Relaxed structures: amorphous Si50K25Na15Ge10 oxide

A learned potential made each cell by melting and quenching, and DFT then relaxed it at 0 K.

A cell of the glass, with its volume free (Ge4K10Na6O58Si21), relaxed in r2SCAN+rVV10:
99
Lattice="11.4292 0 0 0 11.4292 0 0 0 11.4292" pbc="T T T"
K 1.735 0.177 0.13
O 7.326 1.024 0.239
O 5.813 3.118 0.185
O 6.325 9.977 0.341
K 10.648 6.902 0.403
K 9.89 1.907 0.63
O 11.282 9.371 0.56
O 8.98 10.537 0.675
Si 7.436 10.961 0.874
O 4.199 4.99 1.05
O 3.132 8.013 1.419
Si 7.341 6.486 1.536
K 1.669 3.95 1.771
O 8.386 7.607 1.825
Na 5.235 9.005 2.053
O 0.806 1.655 2.156
O 7.835 5.042 2.214
O 5.863 6.726 2.301
O 0.749 6.378 2.4
Si 4.766 5.522 2.455
O 7.338 11.212 2.517
Ge 2.242 7.09 2.642
Na 9.958 9.37 2.57
O 7.488 2.496 2.677
O 1.308 10.639 3.083
Si 7.13 3.982 3.209
O 5.508 4.277 3.224
O 3.505 5.983 3.343
Si 0.585 0.678 3.35
Si 7.137 1.093 3.424
O 10.387 0.445 3.586
O 3.919 10.458 3.636
O 5.559 1.183 3.826
O 2.289 8.275 3.964
Si 2.405 9.868 3.985
O 1.548 4.013 4.628
K 8.138 7.18 4.586
Si 4.694 0.084 4.66
O 8.096 1.057 4.736
O 7.637 4.147 4.74
Na 3.848 3.266 4.757
O 1.088 1.106 4.9
Si 9.721 1.083 4.937
O 9.951 9.084 4.892
O 10.25 2.592 5.178
O 3.582 0.997 5.437
O 2.156 10.244 5.543
Ge 0.307 3.472 5.623
K 0.399 7.185 5.612
O 5.962 7.992 5.736
O 5.672 10.789 5.662
Si 2.117 0.408 5.994
O 10.012 0.103 6.206
Si 9.599 9.899 6.194
O 5.482 3.736 6.322
Si 7.003 4.136 6.263
K 4.257 6.227 6.419
Ge 6.308 9.379 6.637
O 10.898 4.82 6.657
O 8.043 9.897 6.654
O 7.353 5.678 6.752
O 0.873 2.924 7.293
O 7.962 3.239 7.291
O 1.964 0.475 7.539
K 6.923 0.836 7.463
O 10.522 9.381 7.485
O 2.111 6.905 7.776
K 3.023 9.392 7.892
Si 11.383 4.063 8.04
O 8.808 7.514 8.03
Si 7.778 6.293 8.176
O 5.767 9.732 8.226
Na 11.278 0.658 8.284
K 3.521 2.57 8.367
Si 10.052 8.377 8.662
O 10.189 3.214 8.795
Si 8.597 3.554 8.763
Si 1.247 6.56 9.042
O 6.454 6.805 8.953
O 0.707 4.988 9.12
O 8.493 5.143 9.066
O 11.245 7.392 9.082
O 5.601 1.362 9.59
O 7.883 2.727 9.924
Na 7.111 8.943 9.902
O 4.924 4.92 10.005
O 9.477 9.134 9.967
Na 4.913 10.719 10.089
O 10.739 0.074 10.349
Si 5.699 6.308 10.32
O 1.93 6.814 10.521
O 2.963 9.633 10.451
Si 6.554 2.025 10.65
O 4.721 7.508 10.716
O 3.134 3.061 10.969
Ge 3.063 8.067 11.066
Si 10.26 10.177 11.091
Si 4.419 3.901 11.238
O 6.911 6.189 11.411

A cell of the glass, with its volume free (Ge4K11Na7O59Si21), relaxed in r2SCAN+rVV10:
102
Lattice="11.6599 0 0 0 11.6599 0 0 0 11.6599" pbc="T T T"
Si 11.212 9.215 0.112
O 1.02 0.859 0.218
K 2.617 4.496 0.157
O 1.043 9.912 0.261
O 6.619 2.843 0.866
K 4.184 8.662 1.075
Si 1.61 11.224 1.102
O 9.18 3.292 1.222
Si 7.099 6.863 1.293
O 8.461 7.801 1.307
O 3.162 11.271 1.337
O 7.64 5.303 1.404
O 10.289 9.643 1.385
K 10.495 5.969 1.642
O 0.691 3.683 1.772
Si 7.658 3.722 1.848
Na 11.149 1.815 1.854
Si 9.09 8.97 2.284
O 6.098 7.277 2.432
O 0.797 11.307 2.487
O 2.019 5.924 2.801
O 8.101 10.091 2.783
Ge 0.946 4.473 3.25
O 7.495 3.404 3.37
O 9.859 8.123 3.477
K 3.548 1.288 3.73
Si 2.158 7.159 3.836
O 3.448 8.048 3.759
O 11.046 1.194 3.979
O 0.79 8 3.958
Si 0.368 11.597 4.047
Na 5.083 6.258 4.058
O 11.343 5.066 4.239
Na 9.132 11.56 4.221
O 2.117 3.629 4.355
Si 11.052 8.643 4.449
K 6.206 9.268 4.389
O 11.093 10.251 4.441
K 9.652 3.222 4.75
O 1.618 0.031 5.035
Na 3.049 9.983 5
O 4.444 4.491 5.36
O 2.375 6.224 5.377
Si 2.894 4.486 5.482
O 4.906 11.543 5.785
K 6.54 3.181 5.854
O 10.702 8.096 5.931
O 9.262 1.113 6.156
O 4.652 7.292 6.305
Na 11.472 5.623 6.458
K 0.245 1.871 6.558
Si 3.026 7.26 6.611
O 8.202 10.327 6.612
O 2.286 8.62 6.67
O 2.163 4.133 6.919
O 7.036 7.989 6.978
Si 8.443 0.244 7.155
Si 5.364 0.462 7.187
O 6.95 0.851 7.364
Si 10.871 8.342 7.527
O 4.634 1.9 7.588
Si 7.951 9.129 7.687
Ge 5.57 7.446 7.804
O 11.438 9.87 7.839
K 2.32 11.064 7.754
O 10.973 3.908 7.917
O 3.053 6.312 7.951
O 11.552 7.124 8.225
O 9.334 8.464 8.179
Si 2.57 4.818 8.362
O 5.017 11.149 8.45
O 9.162 11.654 8.636
O 4.757 8.654 8.779
O 5.947 6.191 8.933
O 7.167 9.658 9.003
Si 4.106 2.275 9.108
O 3.676 3.88 9.058
Ge 10.642 10.843 9.065
O 0.241 0.379 9.304
Si 11.618 4.097 9.328
O 1.296 5.075 9.34
Si 5.58 9.948 9.395
O 3 1.309 9.65
Na 9.989 6.839 9.923
K 1.9 7.849 9.865
O 0.728 2.834 10.046
O 5.434 2.198 10.152
O 7.937 3.162 10.289
O 10.467 4.514 10.504
Si 5.431 6.189 10.54
Si 0.271 1.401 10.572
O 10.371 10.025 10.565
Si 6.422 3.214 10.943
O 5.713 4.633 10.927
O 3.946 6.589 10.86
O 5.443 10.23 10.925
O 10.341 1.647 11.058
Ge 9.47 3.183 11.145
Na 4.26 0.39 11.288
O 6.552 7.034 11.405
O 11.339 7.679 11.47
K 7.928 10.819 11.619

A cell of the glass, with its volume free (Ge4K10Na6O58Si21), relaxed in r2SCAN+rVV10:
99
Lattice="11.5819 0 0 0 11.5819 0 0 0 11.5819" pbc="T T T"
Si 1.883 2.884 0.1
Na 9.259 7.38 0.28
O 7.377 8.525 0.478
O 10.029 0.897 0.643
Si 5.795 8.705 0.639
O 0.343 10.714 0.681
Si 1.897 10.19 0.979
K 4.507 0.914 1.248
O 8.559 3.031 1.228
K 3.867 5.244 1.219
Si 8.749 4.657 1.327
O 10.326 5.128 1.322
Si 0.483 7.512 1.317
O 1.752 8.581 1.312
O 1.793 3.427 1.642
O 1.147 6.043 1.619
Si 9.623 1.949 1.869
Ge 0.283 4.419 1.965
K 8.912 10.132 2.03
O 5.3 8.611 2.141
O 10.963 2.793 2.229
O 10.839 7.983 2.214
O 2.587 10.941 2.176
O 7.959 5.275 2.54
O 5.026 3.008 2.598
Na 7.11 7.368 2.755
K 0.582 0.647 3.124
O 8.948 1.148 3.058
Na 7.252 3.09 3.236
K 3.305 8.842 3.591
O 0.445 4.67 3.76
Si 4.479 3.397 4.006
O 3.127 4.352 4.052
K 9.951 6.127 4.235
O 8.439 8.584 4.383
Na 10.765 8.846 4.389
Si 1.627 4.038 4.607
O 1.561 2.397 4.74
O 5.653 4.29 4.753
O 6.505 6.855 4.941
O 4.149 2.082 4.985
O 11.492 10.803 5.118
K 8.663 11.369 5.471
Si 2.725 1.667 5.623
Si 7.563 8.022 5.596
O 2.418 0.1 5.699
Si 5.741 5.625 5.655
O 4.245 6.122 6.024
O 1.479 4.505 6.169
Si 0.991 10.948 6.243
O 11.41 7.754 6.276
O 8.592 6.926 6.442
O 6.87 9.032 6.598
O 1.721 9.578 6.77
O 8.931 3.971 6.888
K 4.452 10.087 6.968
O 6.44 5.22 7.073
O 2.615 2.26 7.151
Si 1.003 8.173 7.222
O 7.211 1.461 7.303
Ge 8.157 5.491 7.322
O 2.269 7.179 7.372
Si 1.916 3.694 7.501
O 0.494 0.209 7.568
Ge 3.571 6.114 7.618
Ge 8.429 2.494 7.848
Na 9.781 8.414 7.774
O 9.634 10.613 7.923
O 9.97 1.702 8.152
O 3.101 4.54 8.213
Si 10.6 0.196 8.353
O 0.703 3.406 8.511
O 0.52 8.395 8.814
K 7.171 10.664 8.803
O 4.634 6.605 8.901
K 5.113 2.607 9.024
O 8.544 5.886 8.988
O 0.334 5.898 9.241
O 4.348 0.06 9.374
Na 2.155 0.888 9.353
O 7.803 3.352 9.354
O 4.025 9.062 9.39
Si 0.133 4.368 9.697
O 11.07 0.076 9.922
Si 0.859 7.273 9.941
O 10.183 4.051 10.016
Si 8.658 4.584 9.986
Si 3.996 7.578 10.04
O 2.444 7.132 10.31
Si 4.109 10.415 10.337
O 0.999 4.107 11.009
O 3.303 2.657 11.059
O 2.666 10.464 11.121
O 11.57 7.529 11.281
O 8.209 5.168 11.421
O 4.897 7.52 11.362
O 5.308 10.125 11.421
Si 11.369 0.429 11.451
O 0.966 1.537 11.454

A cell of the glass, with its volume free (Ge5K10Na6O58Si20), relaxed in r2SCAN+rVV10:
99
Lattice="11.4691 0 0 0 11.4691 0 0 0 11.4691" pbc="T T T"
O 1.869 10.654 0.134
Na 2.657 6.38 0.199
O 1.169 8.155 0.302
O 2.468 1.88 0.418
Si 9.669 6.76 0.382
Ge 3.165 0.295 0.535
O 5.069 9.443 0.922
O 5.062 6.13 1.093
O 10.467 5.593 1.205
O 9.756 8.137 1.246
Si 1.392 9.498 1.186
K 6.192 1.03 1.443
Na 7.039 5.087 1.444
Si 8.966 2.545 1.593
O 11.455 9.988 1.841
O 9.277 0.962 1.876
O 7.512 3.023 1.931
O 3.773 0.016 2.142
K 7.185 8.005 2.172
O 10.12 3.38 2.379
K 1.706 3.801 2.438
O 2.711 6.17 2.405
Si 4.266 6.418 2.44
O 2.472 9.269 2.377
Si 10.301 9.007 2.528
Ge 4.256 9.686 2.5
Si 10.056 5.035 2.737
O 8.96 9.914 2.81
O 4.671 7.981 3.041
O 8.604 5.604 3.098
Ge 9.107 0.097 3.425
O 7.407 0.525 3.812
O 11.18 5.242 3.843
O 4.971 5.714 3.807
Na 1.22 6.956 3.83
O 10.842 8.285 3.812
O 5.266 10.361 3.858
K 1.626 11.267 4.234
O 2.608 2.288 4.381
O 10.332 0.238 4.587
K 6.952 3.713 4.555
Si 6.355 11.173 4.742
K 10.965 2.806 4.94
Na 9.565 6.72 4.876
Ge 4.929 7.07 4.951
O 6.515 7.818 5.02
O 3.388 7.903 5.255
O 5.664 0.83 5.708
O 7.217 10.213 5.712
Na 10.633 9.541 5.798
Si 2.952 2.626 5.859
O 4.134 3.726 6.223
Si 7.267 8.66 6.211
O 1.535 9.565 6.293
O 8.766 3.363 6.465
O 5.094 6.17 6.516
O 8.737 8.151 6.47
O 1.623 3.245 6.601
Si 2.484 8.339 6.552
O 3.356 1.316 6.811
O 1.611 6.964 6.938
Si 4.872 0.822 7.12
Si 4.482 4.914 7.267
O 6.282 8.593 7.555
O 4.788 10.808 7.731
O 10.938 2.563 7.821
Si 9.339 2.932 7.84
O 3.564 8.532 7.8
Si 0.89 3.285 8.016
O 5.574 1.774 8.225
O 3.22 5.313 8.242
Si 4.953 9.271 8.188
O 5.61 4.393 8.345
Si 1.774 6.067 8.271
O 0.645 4.87 8.378
K 8.88 6.67 8.57
K 1.721 10.985 8.587
O 8.681 1.741 8.841
O 9.143 4.05 9.144
O 1.695 2.456 9.162
Si 5.549 3.022 9.239
O 1.612 7.014 9.568
O 0.014 9.286 9.566
O 5.092 9.158 9.8
Si 8.418 2.844 10.036
O 4.275 3.082 10.205
K 5.853 6.564 10.223
O 6.828 3.049 10.253
Si 0.449 7.969 10.279
O 10.662 6.921 10.524
Ge 2.57 3.081 10.592
Na 11.084 4.524 10.712
O 4.444 0.04 10.829
K 9.55 10.784 10.937
Si 5.515 10.22 11.001
O 7.003 10.693 11.027
O 1.801 4.457 11.159
O 9.248 2.649 11.399
O 8.201 6.425 11.366

A cell of the glass, with its volume free (Ge4K10Na6O56Si20), relaxed in r2SCAN+rVV10:
96
Lattice="11.4286 0 0 0 11.4286 0 0 0 11.4286" pbc="T T T"
K 2.945 4.672 0.109
O 4.768 11.046 0.145
O 11.083 10.274 0.261
O 9.72 4.06 0.539
O 4.407 6.871 0.735
Si 3.297 11.266 0.75
Na 7.837 9.45 0.793
O 9.657 8.261 1.245
O 2.872 9.845 1.377
Si 10.846 9.25 1.547
K 8.051 5.84 1.606
O 0.795 8.34 1.781
K 0.167 5.565 1.905
O 3.413 0.905 1.979
O 1.599 3.265 1.987
Si 4.616 7.258 2.278
O 5.72 8.441 2.319
Si 2.177 8.891 2.443
K 10.319 2.364 2.547
Ge 2.202 1.915 2.799
O 3.153 7.667 2.859
O 10.803 10.225 2.883
O 7.556 10.336 2.854
O 5.173 5.977 3.059
O 0.928 0.826 3.448
Si 6.66 9.187 3.431
K 5.718 1.043 3.49
O 6.204 3.573 3.678
O 1.819 9.713 3.794
O 10.694 4.447 4.018
Si 0.542 10.742 3.961
O 7.557 7.96 4.105
Si 5.549 4.884 4.208
O 3.158 2.257 4.264
O 5.629 9.695 4.586
Na 9.145 10.479 4.588
O 4.18 4.792 5.165
O 6.675 5.642 5.181
Ge 3.01 3.515 5.449
O 0 10.637 5.433
Si 11.239 4.657 5.466
Si 7.345 7.09 5.462
Na 7.571 3.264 5.633
O 1.365 4.068 5.753
O 6.421 1.341 6.007
O 11.311 6.212 6.034
O 8.772 6.927 6.148
Si 5.81 9.444 6.189
O 9.038 0.589 6.303
O 6.266 7.876 6.408
Na 1.256 8.861 6.384
O 10.304 3.882 6.61
K 0.073 1.524 6.704
O 7.083 10.297 6.711
Si 7.521 0.497 6.773
O 4.353 9.754 6.756
O 3.502 2.692 6.909
Si 10.164 6.926 6.996
Na 4.61 0.694 7.132
O 10.678 8.306 7.532
Na 10.263 10.45 7.508
K 5.36 5.647 7.661
O 7.838 4.115 7.764
O 2.863 8.154 7.929
Si 9.385 4.282 7.953
O 2.623 10.965 8.023
O 9.904 5.846 8.235
Si 3.619 9.67 8.311
O 7.409 0.844 8.404
Si 3.238 2.796 8.548
K 1.068 4.97 8.489
O 1.661 2.283 8.785
O 5.095 10.216 8.963
O 10.103 3.37 9.138
O 3.62 4.221 9.084
O 3.928 1.491 9.237
O 0.44 11.372 9.314
Ge 2.154 0.614 9.369
Si 2.844 7.693 9.55
O 4.346 6.978 9.655
Si 8.006 0.51 9.839
K 6.268 3.527 9.842
O 9.438 11.149 9.804
O 3.093 9.266 9.975
O 1.678 6.816 10.137
K 10.623 7.726 10.14
Si 5.588 10.173 10.488
Si 10.872 0.012 10.579
O 7.049 10.904 10.624
O 8.179 1.903 10.68
Ge 9.717 2.851 10.787
O 6.578 6.025 10.841
Si 5.427 7.086 10.868
O 5.951 8.656 10.959
O 2.233 0.435 11.13
O 10.79 1.49 11.266

A cell of the glass, with its volume free (Ge4K10Na6O56Si20), relaxed in r2SCAN+rVV10:
96
Lattice="11.541 0 0 0 11.541 0 0 0 11.541" pbc="T T T"
K 7.848 1.992 0.032
K 3.221 7.163 0.154
Ge 8.823 10.139 0.256
Si 5.18 0.149 0.381
O 10.737 1.799 0.678
O 11.497 6.885 0.692
O 5.433 1.621 0.833
O 9.671 8.785 0.986
K 6.923 7.339 1.26
Na 1.925 10.27 1.271
O 2.32 3.184 1.434
O 8.138 11.24 1.409
O 5.625 10.521 1.465
Na 9.933 5.426 1.601
K 5.027 4.015 1.708
O 1.717 5.742 2.011
Si 10.685 2.377 2.191
Si 0.686 7.047 2.217
O 11.468 3.829 2.334
O 4.711 6.705 2.33
O 1.447 8.43 2.265
Si 1.522 4.205 2.407
Si 6.952 10.594 2.427
O 9.134 2.754 2.481
O 7.943 5.112 2.638
O 7.457 9.234 3.031
O 11.382 1.367 3.192
O 11.09 6.74 3.302
Si 8.096 3.713 3.357
O 6.731 2.828 3.484
O 6.766 0.168 3.582
O 2.086 3.992 3.931
Si 4.4 6.558 3.851
Na 0.141 8.999 4.117
Na 2.921 1.736 4.19
K 8.55 7.24 4.227
Si 6.371 1.512 4.413
O 4.524 4.968 4.436
O 2.83 6.618 4.476
O 10.656 10.86 4.653
Si 11.314 0.748 4.761
O 5.294 7.557 4.818
O 8.723 3.791 4.894
Na 8.508 10.608 4.857
O 4.938 1.487 5.047
Si 2.949 4.998 4.967
K 11.291 4.91 5.341
O 1.24 0.929 5.356
O 7.593 1.467 5.572
O 10.279 1.809 5.572
Si 8.849 2.464 5.886
O 7.061 8.782 6.241
Si 5.552 8.144 6.273
O 0.395 8.531 6.262
O 2.416 4.822 6.428
Na 2.132 7.225 6.612
K 2.158 10.526 6.761
O 4.499 9.246 6.942
O 9.396 9.438 6.938
O 8.673 2.909 7.434
Si 10.933 8.933 7.399
K 5.394 0.864 7.623
K 1.609 2.303 7.566
O 5.359 7.142 7.562
Si 7.958 9.102 7.571
O 11.302 4.113 7.833
O 10.601 7.531 8.244
O 11.471 10.201 8.279
Ge 9.743 3.899 8.435
Si 4.385 8.267 8.368
O 7.221 10.277 8.434
O 8.868 5.427 8.589
O 8.036 7.838 8.561
O 2.948 7.797 8.739
O 3.161 0.115 8.829
K 1.578 5.576 9.039
Si 9.299 6.914 8.995
O 11.392 1.098 9.426
O 5.248 8.938 9.602
Si 6.48 9.963 9.88
Ge 11.369 10.797 9.94
O 9.654 3.237 10.095
Si 2.723 0.319 10.324
O 6.036 11.392 10.487
Ge 11.116 2.358 10.586
O 9.572 7.021 10.593
O 11.437 9.031 10.594
O 9.712 11.082 10.635
O 2.688 1.915 10.667
O 0.793 3.611 10.808
O 1.33 11.121 10.831
O 3.272 4.587 10.915
O 7.509 9.285 10.94
Si 2.376 3.363 11.298
Si 10.619 7.975 11.446
O 3.662 11.217 11.536
